Relaxed structures from a DFT study of these cases:
- the reaction Ru(tmm)(CO)3 → Ru(CO)3* + tmm* (Ru(tmm)(CO)3 = tricarbonyl(trimethylenemethane)ruthenium) at a full inhibitor layer of aniline (bound by aniline → C6H6N* + ½ H2; 5.4 per nm²), less one molecule per cell, on bare Cu(111)
- tricarbonyl(trimethylenemethane)ruthenium adsorbed on a full inhibitor layer of aniline (bound by aniline → C6H6N* + ½ H2; 5.4 per nm²), less one molecule per cell, on bare Cu(111)
- the reaction Ru(tmm)(CO)3 → Ru(tmm)(CO)2* + CO* (Ru(tmm)(CO)3 = tricarbonyl(trimethylenemethane)ruthenium) at a full inhibitor layer of aniline (bound by aniline → C6H6N* + ½ H2; 5.4 per nm²), less one molecule per cell, on bare Cu(111)
- the reaction Ru(tmm)(CO)3 → Ru(CO)3* + tmm* (Ru(tmm)(CO)3 = tricarbonyl(trimethylenemethane)ruthenium) at a full inhibitor layer of aniline (bound by aniline → C6H6N* + ½ H2; 5.4 per nm²) on bare Cu(111)
- tricarbonyl(trimethylenemethane)ruthenium adsorbed on a full inhibitor layer of aniline (bound by aniline → C6H6N* + ½ H2; 5.4 per nm²) on bare Cu(111)
- the reaction Ru(tmm)(CO)3 → Ru(tmm)(CO)2* + CO* (Ru(tmm)(CO)3 = tricarbonyl(trimethylenemethane)ruthenium) at a full inhibitor layer of aniline (bound by aniline → C6H6N* + ½ H2; 5.4 per nm²) on bare Cu(111)

They can include metastable forms and reference structures, such as a clean host or a free molecule. Learned potentials proposed many of the starting structures, and made any amorphous part.

A molecule (C7H6O3Ru), relaxed in r2SCAN+rVV10:
17
C7H6O3Ru
Ru -0.517 0.329 0.239
C 1.701 0.502 -0.041
C 1.117 -0.713 -0.518
C 0.268 -0.57 -1.659
C 0.62 -1.586 0.5
H 2.262 0.483 0.885
H 1.994 1.256 -0.76
H -0.294 -1.429 -2.002
H 0.529 0.161 -2.414
H 0.065 -2.467 0.206
H 1.157 -1.652 1.438
C -0.984 2.039 -0.478
O -1.231 3.06 -0.932
C -0.566 0.835 2.082
O -0.556 1.12 3.19
C -2.267 -0.437 0.163
O -3.298 -0.93 0.099

A slab (C55Cu108H54N8O3Ru), relaxed in r2SCAN+rVV10 with the first 54 atoms held:
229
Lattice="13.0813 0 0 -6.5407 11.3288 0 0 0 30" pbc="T T F"
Cu 2.907 0 6
Cu 7.267 0 6
Cu 11.628 0 6
Cu 0.727 1.259 6
Cu 5.087 1.259 6
Cu 9.448 1.259 6
Cu -1.454 2.518 6
Cu 2.907 2.518 6
Cu 7.267 2.518 6
Cu 0.727 3.776 6
Cu 5.087 3.776 6
Cu 9.448 3.776 6
Cu -1.454 5.035 6
Cu 2.907 5.035 6
Cu 7.267 5.035 6
Cu -3.634 6.294 6
Cu 0.727 6.294 6
Cu 5.087 6.294 6
Cu -1.454 7.553 6
Cu 2.907 7.553 6
Cu 7.267 7.553 6
Cu -3.634 8.811 6
Cu 0.727 8.811 6
Cu 5.087 8.811 6
Cu -5.814 10.07 6
Cu -1.453 10.07 6
Cu 2.907 10.07 6
Cu 1.454 0 8.056
Cu 5.814 0 8.056
Cu 10.174 0 8.056
Cu -0.727 1.259 8.056
Cu 3.634 1.259 8.056
Cu 7.994 1.259 8.056
Cu 1.454 2.518 8.056
Cu 5.814 2.518 8.056
Cu 10.174 2.518 8.056
Cu -0.727 3.776 8.056
Cu 3.634 3.776 8.056
Cu 7.994 3.776 8.056
Cu -2.907 5.035 8.056
Cu 1.454 5.035 8.056
Cu 5.814 5.035 8.056
Cu -0.727 6.294 8.056
Cu 3.634 6.294 8.056
Cu 7.994 6.294 8.056
Cu -2.907 7.553 8.056
Cu 1.454 7.553 8.056
Cu 5.814 7.553 8.056
Cu -5.087 8.811 8.056
Cu -0.727 8.811 8.056
Cu 3.634 8.811 8.056
Cu -2.907 10.07 8.056
Cu 1.454 10.07 8.056
Cu 5.814 10.07 8.056
Cu 8.697 0.033 10.126
Cu 6.53 1.203 10.092
Cu 10.881 1.244 10.122
Cu 2.174 1.273 10.149
Cu 4.347 2.494 10.085
Cu 8.722 2.494 10.064
Cu -2.154 3.738 10.057
Cu 6.491 3.743 10.085
Cu 2.184 3.772 10.111
Cu 0.017 5.046 10.088
Cu 4.325 5 10.132
Cu 8.715 5.04 10.055
Cu -2.225 6.275 10.098
Cu 2.191 6.317 10.124
Cu 6.541 6.284 10.081
Cu 0.029 7.545 10.135
Cu 4.36 7.542 10.081
Cu -2.188 8.786 10.07
Cu 2.173 8.806 10.086
Cu -0.027 10.047 10.135
Cu 4.38 10.042 10.071
Cu -4.35 10.054 10.117
Cu -6.519 11.315 10.1
Cu -2.226 11.299 10.129
Cu -0.021 2.457 10.172
Cu 8.715 7.553 10.154
Cu 6.532 8.748 10.168
Cu 7.281 2.448 12.044
Cu 9.434 3.802 11.961
Cu 7.245 4.941 12.023
Cu -1.432 7.484 12.042
Cu 2.933 10.164 12
Cu 5.103 1.202 12.064
Cu 0.703 3.74 12.071
Cu -1.456 5.004 12.051
Cu 5.11 6.239 12.052
Cu 3.019 7.65 12.14
Cu -1.542 10.016 12.143
Cu 7.272 9.993 12.08
Cu 5.119 11.297 12.069
Cu 2.836 0.056 12.214
Cu -1.449 2.518 12.248
Cu 2.961 2.584 12.17
Cu 5.12 3.722 12.232
Cu 2.846 5.142 12.178
Cu 9.434 6.232 12.245
Cu 0.705 6.282 12.243
Cu -3.608 8.775 12.175
Cu 0.796 8.793 12.188
Cu 5.146 8.8 12.247
Cu 0.699 1.211 12.309
Cu 9.47 1.268 12.305
Cu 7.268 7.428 12.297
Cu 0.707 11.31 12.268
N 10.333 2.386 13.785
N 3.974 3.263 13.818
N 1.898 5.952 13.824
N 3.902 8.531 13.801
N -2.585 9.292 13.834
N 0.557 10.032 13.777
N 1.834 0.698 13.911
H 9.779 3.237 13.923
H 7.214 4.212 13.871
H -1.608 6.726 13.942
N 8.337 6.718 13.897
H 3.403 9.395 14.022
H -0.377 9.658 13.955
H 0.752 3.524 14.118
H 3.525 4.138 14.087
H 2.337 6.834 14.083
H 7.151 9.605 14.104
H 5.154 0.819 14.198
H 2.281 1.562 14.213
H -3.002 10.151 14.188
H 5.153 6.168 14.308
H -4.353 7.574 14.283
H 11.526 0.107 14.617
H 8.356 0.872 14.712
C 7.601 4.555 14.838
C -1.713 7.236 14.906
C 4.347 2.651 15.026
C 1.558 5.319 15.023
C 8.157 5.834 14.971
C 4.317 8.024 15.044
C -2.226 8.537 14.968
C 4.942 1.388 15.107
C 10.793 2.082 15.076
C 0.98 4.049 15.052
C -5.572 10.027 15.051
C 1.095 10.215 15.073
C -4.967 11.288 15.075
C 4.936 6.78 15.188
C 11.382 0.857 15.395
C 8.223 0.091 15.456
H 7.024 2.716 15.763
H 0.445 8.286 15.75
C 7.456 3.696 15.918
H 10.196 3.996 15.853
H -0.998 5.52 15.961
C 0.886 9.229 16.045
C 10.618 3.028 16.098
C -1.376 6.53 16.051
H 6.872 8.308 16.14
H 3.619 9.755 16.105
H 0.254 2.435 16.231
C 4.096 3.329 16.227
C 0.689 3.422 16.248
H 3.622 4.3 16.193
C 4.079 8.78 16.201
C -2.398 9.091 16.244
C 7.334 9.283 16.205
C 1.957 0.46 16.332
C 5.284 0.844 16.338
C 1.825 5.945 16.251
C 8.546 6.214 16.267
H 2.283 6.927 16.261
H -2.815 10.084 16.328
H 2.425 1.433 16.393
C 5.279 6.308 16.447
H -4.105 7.195 16.419
H -0.796 11.197 16.38
H 5.758 5.346 16.537
C 11.733 0.576 16.706
C 8.52 0.33 16.791
H 5.624 10.943 16.938
H 8.929 1.29 17.074
C 7.836 4.099 17.192
C -1.53 7.108 17.306
C 10.967 2.738 17.406
C 1.519 5.319 17.449
C 8.378 5.368 17.353
C -2.051 8.393 17.39
C 1.194 9.469 17.374
C -5.352 9.789 17.441
C 5.049 1.537 17.52
C 4.45 2.789 17.45
C 0.952 4.051 17.461
C 4.412 8.3 17.455
C -4.786 11.057 17.493
C 5.013 7.054 17.589
C 11.52 1.502 17.722
C 1.73 10.695 17.758
H 7.709 3.43 18.034
H 1.014 8.69 18.107
H 10.809 3.49 18.171
H -1.257 6.553 18.196
H 4.252 3.363 18.349
H 8.684 5.713 18.335
H 4.202 8.912 18.325
H 7.583 9.199 18.339
H 2.065 0.158 18.44
H 0.714 3.549 18.39
H 1.733 5.838 18.377
H -2.196 8.868 18.355
H 5.333 1.1 18.47
H 5.294 6.67 18.563
H 11.8 1.262 18.742
H 1.959 10.896 18.799
O 6.514 4.556 20.212
O 2.279 2.555 20.33
O 2.718 7.263 20.36
C 5.496 4.637 20.727
C 2.878 3.411 20.795
C 3.152 6.308 20.818
Ru 3.862 4.773 21.715
C 4.492 3.478 23.432
H 3.895 2.582 23.548
H 5.564 3.349 23.512
C 2.525 4.874 23.511
H 5.795 5.805 23.546
C 4.718 5.88 23.465
H 1.883 4.01 23.629
H 4.297 6.868 23.607
H 2.056 5.839 23.655
C 3.92 4.739 23.792

A slab (C55Cu108H54N8O3Ru), relaxed in r2SCAN+rVV10 with the first 54 atoms held:
229
Lattice="13.0813 0 0 -6.5407 11.3288 0 0 0 30" pbc="T T F"
Cu 2.907 0 6
Cu 7.267 0 6
Cu 11.628 0 6
Cu 0.727 1.259 6
Cu 5.087 1.259 6
Cu 9.448 1.259 6
Cu -1.454 2.518 6
Cu 2.907 2.518 6
Cu 7.267 2.518 6
Cu 0.727 3.776 6
Cu 5.087 3.776 6
Cu 9.448 3.776 6
Cu -1.454 5.035 6
Cu 2.907 5.035 6
Cu 7.267 5.035 6
Cu -3.634 6.294 6
Cu 0.727 6.294 6
Cu 5.087 6.294 6
Cu -1.454 7.553 6
Cu 2.907 7.553 6
Cu 7.267 7.553 6
Cu -3.634 8.811 6
Cu 0.727 8.811 6
Cu 5.087 8.811 6
Cu -5.814 10.07 6
Cu -1.453 10.07 6
Cu 2.907 10.07 6
Cu 1.454 0 8.056
Cu 5.814 0 8.056
Cu 10.174 0 8.056
Cu -0.727 1.259 8.056
Cu 3.634 1.259 8.056
Cu 7.994 1.259 8.056
Cu 1.454 2.518 8.056
Cu 5.814 2.518 8.056
Cu 10.174 2.518 8.056
Cu -0.727 3.776 8.056
Cu 3.634 3.776 8.056
Cu 7.994 3.776 8.056
Cu -2.907 5.035 8.056
Cu 1.454 5.035 8.056
Cu 5.814 5.035 8.056
Cu -0.727 6.294 8.056
Cu 3.634 6.294 8.056
Cu 7.994 6.294 8.056
Cu -2.907 7.553 8.056
Cu 1.454 7.553 8.056
Cu 5.814 7.553 8.056
Cu -5.087 8.811 8.056
Cu -0.727 8.811 8.056
Cu 3.634 8.811 8.056
Cu -2.907 10.07 8.056
Cu 1.454 10.07 8.056
Cu 5.814 10.07 8.056
Cu 8.698 0.034 10.126
Cu 6.531 1.205 10.092
Cu 10.882 1.246 10.123
Cu 2.175 1.275 10.149
Cu 4.346 2.496 10.086
Cu 8.722 2.494 10.065
Cu -2.155 3.738 10.057
Cu 6.491 3.744 10.087
Cu 2.183 3.773 10.112
Cu 0.017 5.046 10.088
Cu 4.324 5 10.132
Cu 8.714 5.04 10.056
Cu -2.226 6.274 10.098
Cu 2.191 6.317 10.125
Cu 6.541 6.284 10.082
Cu 0.029 7.546 10.135
Cu 4.36 7.543 10.081
Cu -2.188 8.787 10.069
Cu 2.173 8.807 10.087
Cu -0.027 10.048 10.134
Cu 4.381 10.043 10.071
Cu -4.35 10.055 10.117
Cu -6.519 11.317 10.1
Cu -2.225 11.3 10.128
Cu -0.021 2.458 10.173
Cu 8.715 7.554 10.155
Cu 6.532 8.748 10.167
Cu 7.282 2.449 12.045
Cu 9.433 3.801 11.962
Cu 7.245 4.942 12.027
Cu -1.434 7.485 12.039
Cu 2.935 10.167 12
Cu 5.104 1.204 12.062
Cu 0.703 3.741 12.074
Cu -1.457 5.004 12.051
Cu 5.109 6.24 12.052
Cu 3.019 7.651 12.138
Cu -1.541 10.017 12.14
Cu 7.273 9.994 12.079
Cu 5.12 11.299 12.069
Cu 2.837 0.058 12.213
Cu -1.446 2.52 12.25
Cu 2.961 2.588 12.173
Cu 5.12 3.725 12.234
Cu 2.844 5.142 12.179
Cu 9.432 6.232 12.246
Cu 0.702 6.281 12.243
Cu -3.608 8.777 12.176
Cu 0.795 8.793 12.189
Cu 5.148 8.802 12.244
Cu 0.7 1.215 12.309
Cu 9.474 1.272 12.311
Cu 7.267 7.429 12.296
Cu 0.709 11.311 12.265
N 10.344 2.398 13.791
N 3.975 3.27 13.821
N 1.892 5.952 13.824
N 3.903 8.535 13.796
N -2.583 9.301 13.834
N 0.559 10.033 13.774
N 1.833 0.701 13.909
H 9.791 3.251 13.924
H 7.216 4.2 13.89
H -1.595 6.74 13.924
N 8.335 6.711 13.897
H 3.407 9.401 14.015
H -0.379 9.669 13.956
H 3.527 4.143 14.097
H 2.331 6.837 14.072
H 7.141 9.611 14.103
H 5.16 0.827 14.169
H 2.282 1.563 14.212
H 0.734 3.528 14.17
H -3 10.159 14.191
H 5.144 6.168 14.315
H -4.355 7.569 14.28
H 11.546 0.129 14.631
H 8.359 0.875 14.696
C 7.596 4.555 14.856
C -1.707 7.242 14.892
C 4.35 2.647 15.023
C 1.566 5.332 15.034
C 8.152 5.835 14.978
C 4.32 8.034 15.041
C -2.223 8.542 14.964
C -5.577 10.031 15.048
C 4.947 1.385 15.086
C 10.804 2.101 15.084
C 0.986 4.063 15.092
C 1.102 10.219 15.068
C -4.967 11.289 15.072
C 4.931 6.787 15.192
C 8.23 0.097 15.443
C 11.396 0.879 15.408
H 7.014 2.727 15.801
H 0.452 8.294 15.757
C 7.447 3.708 15.946
H 10.196 4.014 15.856
H -1 5.515 15.934
C -1.377 6.525 16.031
C 0.895 9.238 16.045
C 10.623 3.049 16.104
H 6.864 8.313 16.137
H 3.638 9.777 16.091
C 4.099 3.308 16.234
H 3.625 4.279 16.212
C 1.854 5.977 16.247
H 2.31 6.958 16.233
C 4.089 8.799 16.193
C -2.398 9.085 16.244
C 7.329 9.287 16.203
C 1.961 0.459 16.328
C 5.289 0.822 16.308
H 0.285 2.468 16.313
C 0.721 3.455 16.306
C 8.542 6.227 16.269
H -2.814 10.078 16.336
H -0.791 11.175 16.337
H 2.435 1.43 16.387
H -4.107 7.208 16.41
H 5.734 5.351 16.549
C 5.266 6.318 16.454
C 11.738 0.599 16.722
C 8.527 0.344 16.776
H 5.628 10.967 16.957
H 8.934 1.306 17.054
C 7.828 4.123 17.217
C -1.543 7.089 17.291
C 10.965 2.761 17.414
C 8.375 5.392 17.364
C -2.059 8.374 17.385
C 1.207 9.486 17.372
C -5.352 9.79 17.438
C 5.051 1.498 17.499
C 4.451 2.75 17.451
C 1.015 4.101 17.504
C 1.58 5.369 17.461
C 4.419 8.323 17.45
C -4.78 11.055 17.489
C 5.004 7.071 17.593
C 11.516 1.526 17.736
C 1.74 10.714 17.75
H 7.699 3.463 18.066
H 1.032 8.708 18.109
H 10.799 3.513 18.178
H -1.291 6.516 18.174
H 8.687 5.747 18.341
H 4.22 8.947 18.315
H 7.583 9.2 18.336
H 2.078 0.152 18.435
H 5.333 1.046 18.443
H 4.249 3.304 18.36
H 0.81 3.606 18.447
H 1.827 5.901 18.374
H -2.214 8.839 18.354
H 5.273 6.685 18.57
H 11.782 1.284 18.759
H 1.975 10.921 18.787
H 0.071 5.659 19.989
H -0.19 7.472 20.121
O 3.72 4.742 20.39
C 0.092 6.547 20.609
O 3.013 9.314 20.682
C 3.059 5.499 20.938
C 2.627 8.331 21.122
Ru 1.931 6.721 21.884
H 0.409 4.309 22.019
C -0.124 6.412 22.016
H -0.213 8.555 22.339
C 0.422 5.225 22.598
C 0.074 7.607 22.776
C 2.989 6.769 23.476
H 0.392 5.109 23.674
H 0.039 7.55 23.856
O 3.588 6.79 24.45

A slab (C55Cu108H54N8O3Ru), relaxed in r2SCAN+rVV10 with the first 54 atoms held:
229
Lattice="13.0813 0 0 -6.5407 11.3288 0 0 0 30" pbc="T T F"
Cu 2.907 0 6
Cu 7.267 0 6
Cu 11.628 0 6
Cu 0.727 1.259 6
Cu 5.087 1.259 6
Cu 9.448 1.259 6
Cu -1.454 2.518 6
Cu 2.907 2.518 6
Cu 7.267 2.518 6
Cu 0.727 3.776 6
Cu 5.087 3.776 6
Cu 9.448 3.776 6
Cu -1.454 5.035 6
Cu 2.907 5.035 6
Cu 7.267 5.035 6
Cu -3.634 6.294 6
Cu 0.727 6.294 6
Cu 5.087 6.294 6
Cu -1.454 7.553 6
Cu 2.907 7.553 6
Cu 7.267 7.553 6
Cu -3.634 8.811 6
Cu 0.727 8.811 6
Cu 5.087 8.811 6
Cu -5.814 10.07 6
Cu -1.453 10.07 6
Cu 2.907 10.07 6
Cu 1.454 0 8.056
Cu 5.814 0 8.056
Cu 10.174 0 8.056
Cu -0.727 1.259 8.056
Cu 3.634 1.259 8.056
Cu 7.994 1.259 8.056
Cu 1.454 2.518 8.056
Cu 5.814 2.518 8.056
Cu 10.174 2.518 8.056
Cu -0.727 3.776 8.056
Cu 3.634 3.776 8.056
Cu 7.994 3.776 8.056
Cu -2.907 5.035 8.056
Cu 1.454 5.035 8.056
Cu 5.814 5.035 8.056
Cu -0.727 6.294 8.056
Cu 3.634 6.294 8.056
Cu 7.994 6.294 8.056
Cu -2.907 7.553 8.056
Cu 1.454 7.553 8.056
Cu 5.814 7.553 8.056
Cu -5.087 8.811 8.056
Cu -0.727 8.811 8.056
Cu 3.634 8.811 8.056
Cu -2.907 10.07 8.056
Cu 1.454 10.07 8.056
Cu 5.814 10.07 8.056
Cu 6.521 1.22 10.056
Cu 10.893 1.242 10.097
Cu 2.17 1.273 10.148
Cu 4.342 2.491 10.093
Cu 8.715 2.501 10.075
Cu 6.487 3.742 10.09
Cu 10.899 3.745 10.078
Cu 2.182 3.776 10.099
Cu 4.325 5 10.122
Cu 8.75 4.998 10.117
Cu 0.019 5.051 10.067
Cu -2.218 6.292 10.092
Cu 2.195 6.335 10.109
Cu 6.563 6.281 10.073
Cu 4.361 7.55 10.056
Cu 0.033 7.565 10.148
Cu -2.186 8.803 10.093
Cu 2.153 8.835 10.121
Cu 6.543 8.756 10.133
Cu 4.335 10.043 10.099
Cu -4.346 10.057 10.112
Cu -6.529 11.311 10.088
Cu 2.177 11.282 10.095
Cu -0.027 2.472 10.152
Cu -4.35 7.555 10.157
Cu -0.038 10.034 10.161
Cu -2.224 11.288 10.159
Cu 7.245 4.937 12.02
Cu -1.436 5.042 12.007
Cu 5.114 6.254 12.018
Cu 5.092 11.316 12.042
Cu 7.247 0.021 12.086
Cu 5.1 1.206 12.074
Cu 9.422 1.158 12.055
Cu 7.256 2.444 12.06
Cu 0.699 3.754 12.052
Cu 2.836 5.158 12.149
Cu -1.441 7.505 12.051
Cu 3.006 7.704 12.078
Cu 5.187 8.814 12.141
Cu 7.281 10.012 12.057
Cu 2.83 0.071 12.217
Cu 11.604 2.513 12.23
Cu 2.949 2.602 12.17
Cu 5.102 3.735 12.245
Cu 9.417 3.65 12.176
Cu 9.445 6.217 12.234
Cu 0.705 6.314 12.192
Cu -3.571 8.824 12.192
Cu 0.682 1.235 12.273
Cu 7.296 7.447 12.26
Cu 0.785 8.921 12.287
Cu -1.449 10.031 12.313
N 3.892 8.725 13.592
H 3.366 9.588 13.701
N 3.908 3.344 13.832
N 10.671 3.276 13.847
H 7.316 4.236 13.807
N 1.85 5.946 13.789
N 1.755 0.72 13.903
N 8.363 6.768 13.868
N -2.613 9.395 13.907
H -2.442 4.281 14.031
H 2.315 6.819 14.031
H 3.47 4.231 14.08
H 5.136 6.391 14.084
H -1.489 6.913 14.066
H 7.047 9.633 14.095
H 5.056 0.908 14.201
H 2.211 1.578 14.208
H 0.617 3.551 14.196
N 0.849 9.043 14.237
H -3.066 10.251 14.224
H 8.291 0.274 14.307
H -4.31 7.617 14.252
H 11.389 0.729 14.376
H 0.468 8.149 14.54
C 7.527 4.65 14.8
C 4.192 8.188 14.843
C 4.206 2.712 15.044
C 1.452 5.38 15.003
C 8.061 5.933 14.95
C 4.815 6.94 14.976
C -1.75 7.371 15.027
C -5.759 10.099 15.047
C 1.4 0.026 15.066
C 4.786 1.443 15.116
C 10.711 2.66 15.078
C 0.84 4.127 15.098
C -2.325 8.65 15.058
C 11.151 1.334 15.252
C 1.002 9.818 15.308
C 1.49 11.16 15.272
H 6.813 2.859 15.706
C 7.246 3.835 15.881
C 3.85 8.857 16.028
H 3.407 9.841 15.965
H 10.005 4.407 16.117
H -1.078 5.661 16.113
H 2.186 7.041 16.143
C 10.397 3.405 16.237
H 3.444 4.335 16.23
C 1.706 6.073 16.197
C 5.052 6.376 16.215
C -1.521 6.645 16.185
H 6.596 8.431 16.159
C 7.052 9.408 16.218
C 1.702 0.57 16.327
C 5.038 0.845 16.339
H 8.473 1.616 16.325
C 3.902 3.356 16.255
C 0.522 3.589 16.334
H 5.534 5.415 16.272
C 8.303 6.36 16.266
C -2.658 9.158 16.326
C 8.152 0.585 16.41
H 2.186 1.536 16.379
H 0.071 2.61 16.376
H 8.716 7.346 16.426
H -3.13 10.128 16.391
H -1.071 11.185 16.358
C 11.434 0.85 16.515
C 0.684 9.304 16.611
H 5.361 11.207 16.61
H 0.304 8.294 16.679
C 7.494 4.277 17.175
C 4.048 8.262 17.265
C 1.382 5.534 17.43
C 8.025 5.548 17.355
C 4.657 7.023 17.38
C -1.841 7.175 17.432
C 4.734 1.494 17.532
C 4.172 2.764 17.477
C 10.651 2.917 17.494
C 0.789 4.28 17.512
C -2.412 8.44 17.487
C -5.719 9.958 17.459
C -5.13 11.217 17.5
C 7.831 0.072 17.719
C 11.209 1.636 17.662
C 0.796 10.049 17.738
H 7.272 3.635 18.014
H 3.685 8.771 18.149
H 7.226 0.807 18.315
H 1.603 6.102 18.328
H -1.655 6.599 18.332
H 4.817 6.559 18.346
H 1.672 0.347 18.449
H 3.926 3.301 18.387
H 10.468 3.55 18.356
H 8.229 5.921 18.354
H -2.698 8.877 18.439
H 7.154 9.403 18.367
Cu 9.734 0.153 18.451
H 4.916 1.006 18.483
H 0.536 3.841 18.471
H 11.729 1.404 18.587
H 0.474 9.609 18.673
C 4.322 10.476 19.502
C 6.914 2.597 20.172
H -0.797 10.338 20.169
Ru 7.851 0.962 20.303
O 6.296 3.554 20.321
O 4.986 10.01 20.3
C 9.539 1.778 20.512
H 1.556 9.42 20.535
O 10.505 2.315 20.839
C -0.538 11.122 20.871
H 5.183 0.416 21.207
C 1.713 10.249 21.215
C 0.592 10.962 21.722
H 2.609 10.204 21.82
C 7.496 0.84 22.424
H 6.709 1.495 22.776
H 8.403 0.841 23.016

A slab (C55Cu108H54N8O3Ru), relaxed in r2SCAN+rVV10 with the first 54 atoms held:
229
Lattice="13.0813 0 0 -6.5407 11.3288 0 0 0 30" pbc="T T F"
Cu 2.907 0 6
Cu 7.267 0 6
Cu 11.628 0 6
Cu 0.727 1.259 6
Cu 5.087 1.259 6
Cu 9.448 1.259 6
Cu -1.454 2.518 6
Cu 2.907 2.518 6
Cu 7.267 2.518 6
Cu 0.727 3.776 6
Cu 5.087 3.776 6
Cu 9.448 3.776 6
Cu -1.454 5.035 6
Cu 2.907 5.035 6
Cu 7.267 5.035 6
Cu -3.634 6.294 6
Cu 0.727 6.294 6
Cu 5.087 6.294 6
Cu -1.454 7.553 6
Cu 2.907 7.553 6
Cu 7.267 7.553 6
Cu -3.634 8.811 6
Cu 0.727 8.811 6
Cu 5.087 8.811 6
Cu -5.814 10.07 6
Cu -1.453 10.07 6
Cu 2.907 10.07 6
Cu 1.454 0 8.056
Cu 5.814 0 8.056
Cu 10.174 0 8.056
Cu -0.727 1.259 8.056
Cu 3.634 1.259 8.056
Cu 7.994 1.259 8.056
Cu 1.454 2.518 8.056
Cu 5.814 2.518 8.056
Cu 10.174 2.518 8.056
Cu -0.727 3.776 8.056
Cu 3.634 3.776 8.056
Cu 7.994 3.776 8.056
Cu -2.907 5.035 8.056
Cu 1.454 5.035 8.056
Cu 5.814 5.035 8.056
Cu -0.727 6.294 8.056
Cu 3.634 6.294 8.056
Cu 7.994 6.294 8.056
Cu -2.907 7.553 8.056
Cu 1.454 7.553 8.056
Cu 5.814 7.553 8.056
Cu -5.087 8.811 8.056
Cu -0.727 8.811 8.056
Cu 3.634 8.811 8.056
Cu -2.907 10.07 8.056
Cu 1.454 10.07 8.056
Cu 5.814 10.07 8.056
Cu 6.551 1.193 10.115
Cu 10.886 1.245 10.106
Cu 2.167 1.286 10.144
Cu 4.355 2.49 10.096
Cu 8.716 2.497 10.088
Cu 6.495 3.735 10.101
Cu 10.892 3.74 10.086
Cu 2.185 3.779 10.104
Cu 0.012 5.034 10.072
Cu 4.329 4.999 10.129
Cu 8.744 4.994 10.125
Cu -2.231 6.279 10.091
Cu 2.19 6.332 10.106
Cu 6.568 6.278 10.083
Cu -0.001 7.522 10.075
Cu 4.372 7.546 10.053
Cu -2.186 8.806 10.08
Cu 2.178 8.832 10.051
Cu 6.545 8.76 10.134
Cu -4.347 10.067 10.109
Cu -0.04 10.074 10.135
Cu 4.339 10.054 10.095
Cu -6.53 11.318 10.09
Cu -2.227 11.305 10.15
Cu 2.161 11.28 10.145
Cu -0.034 2.475 10.161
Cu -4.35 7.557 10.152
Cu 7.253 4.936 12.044
Cu -1.444 5.038 12.016
Cu 5.117 6.266 12.027
Cu -1.45 7.498 12.04
Cu 2.987 7.721 12.044
Cu 0.727 8.756 11.997
Cu 11.636 0.006 12.052
Cu 5.12 1.201 12.084
Cu 9.434 1.179 12.08
Cu 7.271 2.425 12.088
Cu 0.703 3.762 12.063
Cu 5.175 8.834 12.132
Cu 7.277 10.031 12.059
Cu 2.829 0.103 12.208
Cu 2.968 2.625 12.173
Cu 9.41 3.661 12.203
Cu 2.832 5.182 12.154
Cu 9.439 6.231 12.235
Cu 0.688 6.305 12.207
Cu -3.58 8.844 12.171
Cu -1.456 10.024 12.236
Cu 0.683 1.259 12.279
Cu 11.596 2.528 12.27
Cu 5.126 3.738 12.25
Cu 7.291 7.47 12.262
Cu 0.76 11.254 12.341
N 3.79 8.809 13.517
H 3.261 9.678 13.576
N 3.921 3.402 13.831
N 1.857 6.022 13.797
N -2.588 9.491 13.848
N 1.784 0.804 13.9
N 10.688 3.359 13.895
N 8.406 6.877 13.861
H 3.48 4.298 14.04
H -2.451 4.371 14.032
H 7.216 4.415 13.953
H 2.314 6.908 14.002
H -1.373 7.05 14.082
H 0.445 9.428 14.139
H 7.039 9.749 14.126
H -3.049 10.348 14.149
N 0.858 10.362 14.094
H 2.246 1.664 14.186
H 5.063 6.517 14.16
H -4.233 7.729 14.197
H 0.653 3.641 14.285
H 5.057 0.978 14.363
H 11.411 0.844 14.509
H 8.265 1.438 14.819
C 4.124 8.363 14.797
C 7.49 4.855 14.919
C 1.475 5.498 15.033
C 8.097 6.112 14.989
C 4.759 7.132 15.013
C -1.619 7.55 15.025
C -2.232 8.809 15.019
C 1.429 0.134 15.074
C 4.223 2.843 15.078
C -5.746 10.215 15.072
C 4.793 1.577 15.237
C 10.761 2.803 15.15
C 0.881 4.241 15.17
C 1.082 10.771 15.349
C 11.199 1.481 15.367
C 8.075 0.754 15.643
H 3.363 10.105 15.789
C 3.798 9.124 15.925
H 6.703 3.168 15.951
C 7.195 4.125 16.056
H 3.489 4.559 16.141
H 10.09 4.599 16.138
H 2.172 7.219 16.113
C 3.926 3.576 16.24
H -0.915 5.896 16.175
C 1.73 6.235 16.201
C -1.35 6.884 16.212
H 6.605 8.565 16.205
C 1.747 0.689 16.328
C 10.477 3.597 16.287
C 8.408 6.597 16.27
C 5.009 6.668 16.292
H 0.509 8.883 16.259
C -2.546 9.371 16.267
C 7.075 9.536 16.251
H -3.054 10.324 16.296
H 2.234 1.655 16.366
C 0.594 3.734 16.427
H 5.503 5.719 16.421
H -4.199 7.564 16.362
C 5.029 1.073 16.508
H 0.157 2.752 16.503
C 0.834 9.898 16.462
H 5.452 0.087 16.608
C 11.491 1.038 16.641
H 11.944 0.062 16.764
C 8.141 1.195 16.936
H 8.361 2.237 17.121
C 3.996 8.622 17.201
C 7.498 4.626 17.318
C 8.11 5.87 17.412
C 4.608 7.396 17.406
C -1.64 7.47 17.44
C 1.475 0.014 17.508
C 4.177 3.074 17.503
C 1.445 5.72 17.454
C -2.24 8.723 17.454
C -5.663 10.086 17.483
C 4.725 1.805 17.65
C 10.746 3.15 17.557
C 0.876 4.459 17.58
C 0.932 10.328 17.748
C 11.281 1.863 17.766
H 3.635 9.199 18.043
C 7.859 0.349 18.058
H 7.241 4.062 18.203
H 1.67 6.317 18.332
H 1.753 0.477 18.45
H 3.934 3.68 18.37
H 10.584 3.815 18.4
H 8.36 6.289 18.382
H -1.418 6.94 18.36
H 4.774 7.008 18.404
H -2.507 9.201 18.392
H 7.224 9.536 18.397
H 0.666 9.645 18.548
H 4.899 1.383 18.634
H 0.65 4.042 18.554
Cu 9.827 0.442 18.667
H 11.815 1.66 18.692
H 7.147 0.857 18.773
C 4.421 10.643 19.585
O 5.084 10.081 20.319
C 7.044 2.721 20.44
H -0.666 10.454 20.372
Ru 7.956 1.069 20.543
O 6.445 3.693 20.563
H 1.649 9.529 20.645
C 9.653 1.891 20.718
O 10.615 2.446 21.03
C -0.41 11.211 21.106
C 1.837 10.324 21.358
H 5.311 0.485 21.478
H 2.755 10.248 21.927
C 0.736 11.019 21.932
C 7.656 0.863 22.678
H 6.878 1.503 23.075
H 8.576 0.837 23.25
